Relaxed structures from a DFT study of C on Si's site near the interface of SiO2 on the polar faces of 4H-SiC

They can include metastable forms and reference structures, such as a clean host or a free molecule. Learned potentials proposed many of the starting structures, and made any amorphous part.

A periodic cell (C92H8O63Si119, charge -2), relaxed in r2SCAN:
282
Lattice="11.0972 0 0 -0.4268 11.089 0 -0.8096 0.6209 25.9901" pbc="T T T"
C 4.05 4.655 0.525
C 3.187 7.645 0.644
C 7.966 1.062 0.707
C 4.936 1.649 0.683
C 8.275 8.806 0.714
C 10.824 0.185 0.787
C 1.87 2.434 0.766
C 7.022 3.911 0.818
C 0.873 5.409 0.769
C 9.045 6.208 0.842
C 6.333 6.913 0.769
C 0.213 8.342 0.841
C 5.304 9.829 0.75
C 2.311 10.597 0.757
C 9.975 3.152 0.854
Si 3.623 2.921 1.244
Si 2.702 5.891 1.158
Si 7.077 10.257 1.162
Si 5.765 5.175 1.306
C 7.9 7.315 1.308
Si 4.931 8.093 1.318
Si 9.962 9.505 1.341
Si 1.44 0.7 1.377
Si 6.607 2.187 1.358
Si 0.573 3.654 1.369
Si 8.713 4.468 1.392
Si 10.749 6.657 1.446
Si 1.907 8.849 1.351
Si 4.038 11.053 1.351
Si 9.618 1.436 1.486
C 7.866 7.344 3.031
C 2.735 5.867 3.129
C 7.037 10.331 3.139
C 6.59 2.172 3.249
C 3.612 2.919 3.176
C 5.713 5.133 3.207
C 4.871 8.096 3.209
C 1.907 8.836 3.245
C 9.997 9.559 3.248
C 4.033 11.051 3.239
C 1.465 0.7 3.265
C 9.588 1.424 3.334
C 0.612 3.649 3.266
C 8.717 4.383 3.287
C -0.244 6.618 3.313
Si 6.606 8.584 3.75
Si 6.178 0.44 3.828
Si 3.182 1.197 3.846
Si 5.306 3.408 3.835
Si 2.329 4.152 3.813
Si 7.436 5.643 3.797
Si 4.437 6.365 3.805
Si 1.476 7.1 3.836
Si 9.547 7.837 3.829
Si 0.199 1.93 3.904
Si 8.291 2.668 3.884
Si 10.426 4.884 3.88
Si 3.607 9.326 3.854
Si 0.609 10.052 3.863
Si 8.718 10.778 3.861
C 6.167 0.43 5.741
C 5.307 3.399 5.746
C 2.337 4.145 5.738
C 7.434 5.635 5.721
C 4.442 6.364 5.723
C 1.484 7.095 5.747
C 9.557 7.831 5.744
C 6.593 8.578 5.694
C 3.181 1.189 5.761
C 0.194 1.919 5.792
C 8.288 2.654 5.776
C 10.436 4.871 5.772
C 3.604 9.322 5.759
C 0.614 10.049 5.772
C 8.715 10.779 5.763
Si 8.716 4.388 6.349
Si 5.725 5.136 6.337
Si -0.233 6.604 6.345
Si 7.854 7.351 6.342
Si 4.886 8.085 6.342
Si 1.474 0.687 6.389
Si 9.57 1.415 6.37
Si 6.58 2.152 6.363
Si 3.607 2.911 6.376
Si 0.631 3.65 6.37
Si 2.753 5.865 6.369
Si 1.901 8.817 6.375
Si 9.996 9.551 6.371
Si 7.011 10.29 6.364
Si 4.035 11.042 6.375
C 8.72 4.376 8.244
C 5.721 5.127 8.237
C -0.224 6.601 8.239
C 7.854 7.349 8.232
C 1.472 0.686 8.291
C 9.57 1.405 8.255
C 6.573 2.139 8.259
C 3.606 2.9 8.287
C 0.636 3.644 8.259
C 2.752 5.858 8.279
C 4.884 8.079 8.256
C 1.901 8.813 8.278
C 10.003 9.55 8.273
C 7.008 10.291 8.275
C 4.03 11.035 8.285
Si 10.029 3.121 8.841
Si 6.985 3.872 8.828
Si 9.153 6.13 8.817
Si 7.867 0.928 8.903
Si 4.876 1.665 8.932
Si 1.902 2.416 8.918
Si 4.028 4.623 8.908
Si 1.043 5.364 8.899
Si 6.158 6.845 8.877
Si 3.184 7.581 8.904
Si 0.19 8.317 8.89
Si 8.29 9.06 8.891
Si 5.304 9.797 8.91
Si 2.325 10.537 8.908
Si -0.671 11.279 8.898
C 10.042 3.103 10.712
C 6.977 3.856 10.688
C 9.155 6.127 10.674
C 7.871 0.929 10.826
C 1.9 2.417 10.834
C 4.031 4.617 10.826
C 1.044 5.352 10.819
C 6.158 6.837 10.784
C 3.187 7.577 10.821
C 0.187 8.305 10.791
C 8.29 9.054 10.796
C 5.303 9.791 10.826
C 2.32 10.533 10.805
C -0.674 11.282 10.8
C 4.873 1.658 10.871
Si 8.724 4.362 11.102
Si 1.465 0.682 11.411
Si 6.599 2.169 11.449
Si 5.764 5.099 11.388
Si -0.265 6.569 11.393
Si 7.875 7.306 11.383
Si 1.891 8.807 11.418
Si 10.006 9.551 11.396
Si 7.014 10.285 11.439
Si 9.58 1.431 11.452
Si 3.594 2.908 11.5
Si 0.595 3.629 11.455
Si 2.757 5.851 11.453
Si 4.895 8.067 11.461
Si 4.015 11.004 11.479
C 8.731 4.34 12.83
C 1.47 0.678 13.274
C 5.808 5.08 13.274
C -0.291 6.535 13.3
C 7.894 7.272 13.284
C 1.872 8.798 13.3
C 10.01 9.56 13.271
C 7.015 10.278 13.334
C 9.577 1.451 13.445
C 6.613 2.175 13.39
C 0.556 3.626 13.417
C 2.775 5.86 13.367
C 4.912 8.054 13.411
C 4.011 10.979 13.408
C 3.575 2.921 13.471
Si 7.629 5.44 13.803
Si 9.589 7.815 13.848
Si 8.348 2.88 13.89
Si 10.188 4.795 13.857
Si 4.547 6.297 13.931
Si 1.413 7.074 13.902
Si 0.611 10.045 13.893
Si 8.721 10.773 13.945
Si 6.162 0.423 13.97
Si 3.155 1.145 13.974
Si 0.22 1.872 14.007
Si 5.341 3.411 13.967
Si 2.238 4.195 14.05
Si 6.655 8.524 13.966
Si 3.551 9.212 14.044
C 8.711 4.41 15.157
H 1.251 7.146 15.35
O 9.533 7.935 15.48
O 0.665 10.204 15.541
O 6.049 0.408 15.586
O 2.95 1.017 15.608
O 5.507 3.616 15.601
O 4.787 6.155 15.562
O 6.98 8.546 15.6
O 8.724 10.499 15.579
O 0.429 1.651 15.671
O 1.979 4.471 15.668
O 3.329 8.922 15.664
Si 8.477 8.984 16.145
Si 1.527 0.53 16.247
H 8.69 4.448 16.243
Si 5.178 4.903 16.531
H 10.377 1.721 17.105
Si 2.386 5.108 17.115
O 2.431 6.726 17.102
Si 3.08 8.219 17.127
Si 6.216 0.685 17.157
O 7.433 1.726 17.332
O 3.871 4.55 17.408
O 6.267 5.264 17.661
O 8.748 8.892 17.708
O 4.871 1.362 17.767
O 4.54 8.135 17.804
O 6.096 10.334 17.844
O 1.22 11.464 17.845
O 9.993 1.449 17.949
O 2.095 9.08 18.075
O 1.495 4.542 18.336
Si 8.59 2.071 18.413
O 8.699 3.696 18.52
O 8.936 6.397 18.692
Si 5.585 9.019 18.655
Si 8.396 7.911 18.947
Si 1.483 10.288 18.974
O 6.781 8.008 19.055
Si 4.544 2.15 19.155
O 2.982 2.546 19.239
Si 5.877 4.984 19.258
O 5.484 3.425 19.367
Si 8.698 4.995 19.497
Si 1.869 3.635 19.655
H 4.822 5.869 19.74
O 0.074 9.957 19.673
O 8.154 1.348 19.79
O 4.871 9.54 19.985
O 7.22 5.162 20.14
O 0.507 2.912 20.151
O 2.523 10.626 20.187
O 4.954 1.134 20.328
O 9.079 8.489 20.266
O 9.795 4.757 20.639
Si 4.074 10.728 20.728
O 2.435 4.544 20.888
Si -0.981 9.582 20.857
Si 8.656 1.044 21.306
Si -0.521 3.489 21.294
O 9.245 10.867 21.31
O 9.529 2.352 21.722
O 1.074 6.576 21.766
O -0.194 8.894 22.076
O 7.337 0.829 22.217
Si 1.632 5.123 22.201
O 4.532 10.603 22.263
O 0.423 4.055 22.48
Si 0.163 7.475 22.796
O 10.001 6.552 23.159
Si 5.714 11.309 23.182
O 2.495 5.297 23.552
O 5.315 1.331 24.021
O 1.187 7.789 24.031
O 6.635 8.006 24.189
O 6.342 10.327 24.25
O 4.269 3.637 24.261
O 3.923 8.222 24.349
O 2.203 10.085 24.306
O -0.027 11.573 24.335
O 2.72 1.567 24.362
O 9.708 2.341 24.391
O 8.481 4.9 24.413
O 4.985 5.983 24.355
O 8.697 10.633 24.421
O 8.928 8.163 24.549
Si 3.676 5.08 24.644
Si 9.224 6.503 24.678
Si 4.174 2.14 24.797
Si 2.398 8.547 24.774
Si 7.657 9.286 24.759
Si 10 0.79 24.904
Si 5.307 7.493 24.862
Si 1.461 11.377 24.896
Si 8.695 3.426 25.104
O 7.403 2.302 25.341
O -0.377 6.044 25.38
H 4.45 10.423 25.647
H 0.987 3.056 25.658
H 6.25 4.546 25.715
H -0.649 8.897 25.739

A periodic cell (C92H8O63Si119, charge -2), relaxed in r2SCAN:
282
Lattice="11.0972 0 0 -0.4268 11.089 0 -0.8096 0.6209 25.9901" pbc="T T T"
C 4.033 4.656 0.523
C 4.901 1.625 0.68
C 0.948 5.304 0.694
C 3.183 7.635 0.666
C 8.285 9.182 0.708
C 10.844 0.181 0.777
C 7.925 1.104 0.756
C 1.864 2.404 0.783
C 9.966 3.119 0.818
C 6.934 3.863 0.826
C 0.157 8.376 0.803
C 5.301 9.825 0.808
C 2.299 10.571 0.77
C 6.294 6.846 0.904
Si 10.615 6.611 1.047
Si 3.6 2.91 1.244
Si 2.705 5.873 1.184
C 8.766 6.135 1.171
Si 7.053 10.34 1.257
Si 1.44 0.685 1.384
Si 6.551 2.173 1.387
Si 0.571 3.617 1.384
Si 8.62 4.36 1.385
Si 5.702 5.123 1.358
Si 4.92 8.085 1.383
Si 1.862 8.824 1.356
Si 9.925 9.546 1.368
Si 4.013 11.032 1.375
Si 9.602 1.412 1.496
C 7.712 6.923 1.625
C 2.727 5.85 3.138
C 7.801 7.328 3.13
C 3.592 2.902 3.18
C 5.688 5.102 3.247
C -0.253 6.572 3.193
C 1.878 8.812 3.245
C 7.003 10.34 3.204
C 1.443 0.675 3.273
C 9.574 1.395 3.341
C 6.558 2.15 3.275
C 0.592 3.618 3.269
C 8.694 4.328 3.289
C 4.846 8.087 3.256
C 9.97 9.538 3.262
C 4.005 11.037 3.261
Si 2.308 4.136 3.815
Si 10.411 4.88 3.841
Si 7.416 5.589 3.847
Si 4.416 6.349 3.835
Si 1.423 7.065 3.8
Si 9.555 7.781 3.785
Si 6.572 8.594 3.804
Si 6.143 0.429 3.87
Si 3.154 1.181 3.857
Si 0.181 1.907 3.913
Si 8.272 2.629 3.904
Si 5.277 3.384 3.864
Si 3.571 9.309 3.872
Si 0.582 10.026 3.868
Si 8.698 10.754 3.888
C 2.317 4.128 5.741
C 4.426 6.346 5.746
C 1.462 7.075 5.736
C 9.545 7.803 5.726
C 6.571 8.564 5.73
C 6.14 0.414 5.773
C 3.157 1.174 5.772
C 0.174 1.899 5.801
C 8.267 2.624 5.794
C 5.284 3.377 5.77
C 10.414 4.852 5.757
C 7.414 5.598 5.755
C 3.579 9.306 5.775
C 0.594 10.03 5.778
C 8.697 10.759 5.785
Si -0.251 6.582 6.334
Si 7.844 7.329 6.344
Si 1.452 0.667 6.396
Si 9.553 1.393 6.384
Si 6.559 2.134 6.385
Si 3.583 2.895 6.387
Si 0.608 3.636 6.365
Si 8.706 4.362 6.358
Si 5.704 5.114 6.359
Si 2.728 5.852 6.37
Si 4.864 8.071 6.362
Si 1.877 8.793 6.376
Si 9.979 9.522 6.369
Si 6.992 10.275 6.386
Si 4.009 11.026 6.391
C -0.239 6.585 8.238
C 7.842 7.333 8.238
C 1.456 0.67 8.299
C 9.557 1.391 8.268
C 6.558 2.127 8.277
C 3.588 2.887 8.297
C 0.62 3.631 8.261
C 8.709 4.358 8.255
C 5.705 5.113 8.255
C 2.735 5.844 8.285
C 4.867 8.067 8.272
C 1.883 8.797 8.284
C 9.988 9.531 8.277
C 6.993 10.279 8.293
C 4.011 11.022 8.299
Si 10.017 3.108 8.848
Si 6.973 3.86 8.838
Si 9.142 6.115 8.82
Si 7.854 0.916 8.915
Si 4.859 1.653 8.941
Si 1.884 2.403 8.921
Si 4.01 4.612 8.915
Si 1.027 5.351 8.9
Si 6.145 6.834 8.884
Si 3.167 7.568 8.91
Si 0.174 8.299 8.892
Si 8.277 9.044 8.897
Si 5.288 9.785 8.92
Si 2.308 10.522 8.914
Si -0.686 11.262 8.902
C 10.033 3.094 10.72
C 6.968 3.849 10.698
C 9.145 6.119 10.681
C 7.861 0.921 10.835
C 1.888 2.409 10.839
C 4.019 4.61 10.832
C 1.032 5.344 10.825
C 6.149 6.83 10.792
C 3.176 7.568 10.828
C 0.176 8.295 10.797
C 8.28 9.044 10.803
C 5.293 9.784 10.834
C 2.309 10.524 10.813
C -0.685 11.271 10.806
C 4.862 1.651 10.879
Si 8.716 4.355 11.107
Si 1.454 0.674 11.412
Si 5.754 5.093 11.392
Si -0.275 6.561 11.398
Si 7.866 7.299 11.39
Si 1.879 8.798 11.422
Si 9.997 9.54 11.4
Si 7.006 10.276 11.442
Si 9.571 1.423 11.454
Si 6.589 2.163 11.453
Si 3.583 2.902 11.501
Si 0.586 3.622 11.457
Si 2.746 5.845 11.455
Si 4.885 8.06 11.464
Si 4.005 10.997 11.482
C 8.725 4.337 12.835
C 1.464 0.675 13.276
C 5.801 5.078 13.279
C -0.299 6.532 13.309
C 7.887 7.269 13.295
C 1.866 8.794 13.305
C 10.004 9.555 13.278
C 7.011 10.274 13.335
C 9.571 1.449 13.446
C 6.607 2.174 13.394
C 0.552 3.625 13.422
C 2.769 5.858 13.37
C 4.907 8.053 13.415
C 4.009 10.978 13.412
C 3.57 2.919 13.472
Si 7.622 5.436 13.807
Si 8.343 2.877 13.892
Si 10.181 4.792 13.862
Si 4.542 6.298 13.929
Si 1.407 7.071 13.906
Si 9.583 7.812 13.857
Si 0.606 10.042 13.894
Si 8.717 10.773 13.943
Si 6.163 0.421 13.967
Si 3.152 1.145 13.967
Si 0.214 1.872 14.002
Si 5.335 3.41 13.97
Si 2.236 4.193 14.049
Si 6.65 8.523 13.973
Si 3.546 9.214 14.039
C 8.704 4.406 15.161
H 1.247 7.144 15.354
O 9.528 7.939 15.492
O 0.662 10.208 15.545
O 6.087 0.406 15.586
O 2.952 1.024 15.602
O 5.505 3.624 15.605
O 4.788 6.166 15.562
O 6.978 8.557 15.611
O 8.723 10.511 15.58
O 0.425 1.658 15.666
O 1.996 4.476 15.671
O 3.328 8.94 15.663
Si 8.476 8.999 16.147
Si 1.528 0.541 16.23
H 8.684 4.444 16.247
Si 5.191 4.918 16.527
Si 6.249 0.717 17.146
H 10.409 1.741 17.093
Si 2.403 5.129 17.105
O 2.441 6.747 17.105
Si 3.092 8.238 17.121
O 7.475 1.746 17.336
O 3.888 4.578 17.421
O 4.906 1.435 17.709
O 6.288 5.282 17.652
O 8.749 8.94 17.715
O 4.559 8.154 17.786
O 1.23 11.495 17.827
O 6.093 10.377 17.876
O 10.04 1.509 17.957
O 2.115 9.104 18.078
O 1.508 4.564 18.326
Si 8.632 2.125 18.406
O 8.736 3.752 18.505
O 8.96 6.463 18.708
Si 5.586 9.042 18.653
Si 1.488 10.323 18.948
Si 8.406 7.971 18.962
Si 4.577 2.189 19.108
O 6.791 8.05 19.075
O 3.009 2.554 19.204
Si 5.907 5.019 19.251
O 5.501 3.465 19.378
Si 8.732 5.047 19.486
Si 1.921 3.661 19.629
O 0.068 10.007 19.632
H 4.865 5.916 19.736
O 8.205 1.432 19.801
O 4.834 9.531 19.979
O 7.254 5.192 20.134
O 4.999 1.141 20.247
O 0.569 2.958 20.171
O 2.51 10.679 20.171
O 9.081 8.566 20.287
O 9.848 4.827 20.618
Si 4.067 10.762 20.675
O 2.544 4.572 20.835
Si -0.961 9.663 20.839
Si 8.707 1.143 21.317
Si -0.45 3.58 21.29
O 9.289 10.954 21.326
O 9.59 2.45 21.729
O 1.293 6.702 21.651
O -0.113 8.979 22.034
Si 1.788 5.224 22.131
O 7.367 0.93 22.215
O 4.523 10.688 22.213
O 0.521 4.213 22.436
Si 0.394 7.59 22.686
O -0.854 6.611 23.013
Si 5.649 11.489 23.1
O 2.666 5.466 23.457
O 5.245 1.526 23.879
O 1.33 7.858 23.982
O 8.858 4.612 24.179
O 6.174 10.53 24.245
O 9.738 2.122 24.338
O 4.202 3.701 24.287
O 8.725 10.448 24.311
O -0.001 11.344 24.333
O 2.658 1.585 24.369
Si 9.846 5.934 24.434
O 5.13 6.022 24.415
O 6.838 8.177 24.408
O 2.373 10.113 24.352
O 4.087 8.245 24.469
Si 3.739 5.181 24.655
Si 4.106 2.196 24.794
Si 2.532 8.57 24.821
Si 10.043 0.611 24.908
Si 7.383 9.677 24.93
Si 1.497 11.337 24.921
Si 5.48 7.51 25.001
Si 8.783 3.227 25.08
O 7.424 2.227 25.337
O 0.113 5.464 25.255
O 9.348 7.155 25.315
H 0.974 3.035 25.678
H 6.164 4.464 25.725
H -0.642 9.085 25.701
H 4.461 10.437 25.705

A periodic cell (C92H8O63Si119, charge -1, net moment 1 μB), relaxed in r2SCAN:
282
Lattice="11.0972 0 0 -0.4268 11.089 0 -0.8096 0.6209 25.9901" pbc="T T T"
C 4.027 4.654 0.518
C 3.162 7.644 0.642
C 7.936 1.061 0.703
C 4.91 1.645 0.679
C 0.837 5.397 0.721
C 10.792 0.158 0.777
C 1.84 2.43 0.755
C 9.946 3.147 0.822
C 6.984 3.903 0.812
C 6.307 6.918 0.789
C 0.193 8.351 0.833
C 8.247 8.788 0.758
C 5.279 9.826 0.752
C 2.291 10.597 0.752
C 8.932 6.262 1.113
Si 3.598 2.916 1.242
Si 2.682 5.887 1.154
Si 7.045 10.258 1.171
Si 5.732 5.174 1.317
Si 4.901 8.097 1.331
Si 1.416 0.693 1.372
Si 6.573 2.178 1.364
Si 0.547 3.646 1.363
Si 8.656 4.424 1.412
Si 10.741 6.68 1.431
C 7.832 7.336 1.408
Si 1.889 8.853 1.355
Si 9.94 9.498 1.372
Si 4.015 11.053 1.357
Si 9.59 1.423 1.48
C 2.712 5.866 3.12
C 7.822 7.358 3.084
C 7.013 10.334 3.142
C 6.567 2.172 3.249
C 3.589 2.917 3.17
C 5.69 5.132 3.209
C 4.845 8.098 3.215
C 1.885 8.836 3.244
C 4.01 11.051 3.24
C 1.441 0.697 3.257
C 9.567 1.421 3.324
C 0.587 3.647 3.253
C 8.694 4.379 3.291
C -0.258 6.613 3.297
C 9.976 9.554 3.259
Si 6.154 0.441 3.837
Si 3.159 1.197 3.849
Si 5.281 3.406 3.842
Si 2.308 4.15 3.813
Si 7.405 5.639 3.822
Si 4.413 6.366 3.813
Si 1.461 7.1 3.841
Si 9.531 7.835 3.847
Si 6.568 8.599 3.783
Si 0.178 1.927 3.904
Si 8.268 2.657 3.893
Si 10.41 4.881 3.883
Si 3.582 9.329 3.863
Si 0.59 10.053 3.872
Si 8.695 10.777 3.871
C 6.149 0.432 5.744
C 5.289 3.399 5.747
C 2.318 4.145 5.733
C 7.416 5.633 5.729
C 4.424 6.364 5.724
C 1.467 7.095 5.745
C 9.543 7.829 5.749
C 6.572 8.582 5.708
C 3.162 1.19 5.758
C 0.176 1.92 5.788
C 8.271 2.653 5.777
C 10.418 4.872 5.768
C 3.585 9.323 5.762
C 0.597 10.051 5.773
C 8.698 10.779 5.765
Si 5.705 5.135 6.347
Si 1.457 0.689 6.395
Si 9.555 1.416 6.377
Si 6.562 2.153 6.371
Si 3.589 2.912 6.38
Si 0.614 3.65 6.373
Si 8.701 4.387 6.359
Si 2.735 5.865 6.375
Si -0.247 6.603 6.355
Si 7.837 7.352 6.353
Si 4.865 8.086 6.355
Si 1.884 8.818 6.383
Si 9.981 9.552 6.38
Si 6.994 10.294 6.377
Si 4.017 11.044 6.382
C 8.709 4.377 8.245
C 5.708 5.129 8.239
C -0.235 6.602 8.241
C 7.842 7.351 8.236
C 1.46 0.688 8.292
C 9.559 1.407 8.257
C 6.561 2.141 8.26
C 3.593 2.902 8.286
C 0.624 3.646 8.258
C 2.739 5.859 8.279
C 4.87 8.081 8.26
C 1.888 8.815 8.28
C 9.991 9.552 8.275
C 6.996 10.294 8.28
C 4.017 11.037 8.286
Si 10.019 3.123 8.847
Si 6.974 3.874 8.834
Si 9.142 6.131 8.823
Si 7.856 0.932 8.911
Si 4.864 1.667 8.937
Si 1.89 2.418 8.923
Si 4.015 4.625 8.913
Si 1.032 5.365 8.905
Si 6.146 6.847 8.884
Si 3.171 7.583 8.912
Si 0.179 8.319 8.897
Si 8.279 9.062 8.899
Si 5.292 9.799 8.916
Si 2.314 10.539 8.914
Si -0.683 11.282 8.905
C 10.036 3.106 10.714
C 6.971 3.859 10.69
C 9.148 6.13 10.677
C 7.865 0.932 10.828
C 1.893 2.421 10.835
C 4.024 4.621 10.826
C 1.037 5.355 10.822
C 6.152 6.841 10.786
C 3.179 7.58 10.824
C 0.18 8.308 10.794
C 8.283 9.057 10.799
C 5.297 9.795 10.827
C 2.313 10.536 10.807
C -0.681 11.285 10.803
C 4.866 1.661 10.871
Si 8.718 4.365 11.107
Si 1.459 0.686 11.416
Si 5.758 5.103 11.392
Si -0.271 6.572 11.4
Si 7.869 7.31 11.389
Si 1.884 8.81 11.425
Si 10.001 9.554 11.402
Si 7.009 10.289 11.443
Si 9.574 1.435 11.458
Si 6.593 2.173 11.453
Si 3.587 2.912 11.502
Si 0.59 3.632 11.461
Si 2.751 5.855 11.458
Si 4.889 8.07 11.466
Si 4.009 11.007 11.482
C 8.729 4.344 12.833
C 1.468 0.683 13.276
C 5.806 5.084 13.275
C -0.294 6.54 13.304
C 7.892 7.276 13.287
C 1.871 8.802 13.305
C 10.009 9.566 13.276
C 7.014 10.282 13.335
C 9.576 1.457 13.448
C 6.61 2.179 13.391
C 0.555 3.631 13.423
C 2.774 5.865 13.369
C 4.911 8.058 13.412
C 4.012 10.984 13.408
C 3.574 2.927 13.467
Si 7.626 5.444 13.806
Si 8.346 2.885 13.893
Si 10.185 4.799 13.862
Si 4.547 6.302 13.933
Si 1.411 7.078 13.908
Si 9.588 7.82 13.852
Si 0.612 10.051 13.9
Si 8.72 10.779 13.946
Si 6.162 0.428 13.972
Si 3.157 1.152 13.969
Si 0.22 1.877 14.013
Si 5.339 3.415 13.968
Si 6.655 8.529 13.97
Si 3.552 9.217 14.046
Si 2.24 4.2 14.053
C 8.707 4.414 15.159
H 1.252 7.148 15.357
O 9.534 7.942 15.483
O 0.677 10.215 15.548
O 6.061 0.411 15.588
O 2.964 1.034 15.602
O 5.508 3.618 15.601
O 4.794 6.16 15.563
O 6.984 8.554 15.603
O 8.725 10.511 15.58
O 0.437 1.657 15.676
O 1.997 4.476 15.673
O 3.342 8.927 15.667
Si 8.481 8.996 16.146
Si 1.546 0.543 16.245
H 8.686 4.452 16.245
Si 5.193 4.909 16.53
H 10.401 1.706 17.124
Si 2.406 5.117 17.116
O 2.446 6.735 17.112
Si 3.107 8.224 17.13
Si 6.247 0.678 17.157
O 7.461 1.724 17.334
O 3.891 4.562 17.419
O 6.29 5.265 17.657
O 8.763 8.916 17.708
O 4.907 1.341 17.791
O 4.571 8.133 17.801
O 6.138 10.328 17.842
O 1.271 11.49 17.841
O 10.019 1.45 17.975
O 2.138 9.097 18.086
O 1.521 4.54 18.339
Si 8.612 2.082 18.413
O 8.728 3.708 18.503
O 8.969 6.421 18.687
Si 5.616 9.018 18.651
Si 8.425 7.932 18.946
Si 1.535 10.318 18.968
O 6.812 8.014 19.072
Si 4.587 2.143 19.169
O 3.021 2.529 19.235
Si 5.907 4.985 19.253
O 5.518 3.425 19.372
Si 8.727 5.011 19.472
Si 1.916 3.624 19.64
O 0.103 10.013 19.636
H 4.855 5.868 19.746
O 8.168 1.384 19.806
O 4.9 9.545 19.98
O 7.255 5.168 20.13
O 0.556 2.913 20.159
O 2.561 10.633 20.206
O 9.123 8.523 20.261
O 4.99 1.144 20.363
O 9.837 4.782 20.607
Si 4.12 10.728 20.741
Si -0.942 9.64 20.813
O 2.506 4.525 20.874
Si 8.691 1.085 21.312
Si -0.479 3.521 21.269
O 9.285 10.907 21.316
O 9.566 2.397 21.724
O 1.238 6.632 21.692
O -0.104 8.963 22.02
Si 1.711 5.146 22.157
O 7.399 0.852 22.266
O 4.617 10.577 22.272
O 0.454 4.137 22.45
Si 0.312 7.546 22.67
O 10.115 6.617 22.958
Si 5.76 11.32 23.209
O 2.535 5.329 23.531
O 5.299 1.323 24.016
O 1.2 7.806 24.006
O 6.596 8.064 24.147
O 4.272 3.639 24.264
O 8.595 4.828 24.306
O 2.23 10.093 24.309
O 6.416 10.408 24.336
O -0.028 11.526 24.323
O 2.7 1.577 24.358
O 9.646 2.205 24.369
O 5.014 5.98 24.381
Si 9.439 6.313 24.402
O 3.922 8.211 24.358
O 8.827 10.374 24.444
Si 3.688 5.084 24.642
Si 4.162 2.138 24.791
O 8.824 7.761 24.81
Si 2.405 8.557 24.78
Si 7.624 9.226 24.826
Si 9.995 0.668 24.897
Si 5.306 7.499 24.872
Si 1.463 11.375 24.892
Si 8.695 3.348 25.075
O 7.356 2.309 25.331
O -0.318 5.909 25.302
H 0.965 3.05 25.647
H 4.424 10.426 25.649
H 6.211 4.526 25.71
H -0.653 8.917 25.732
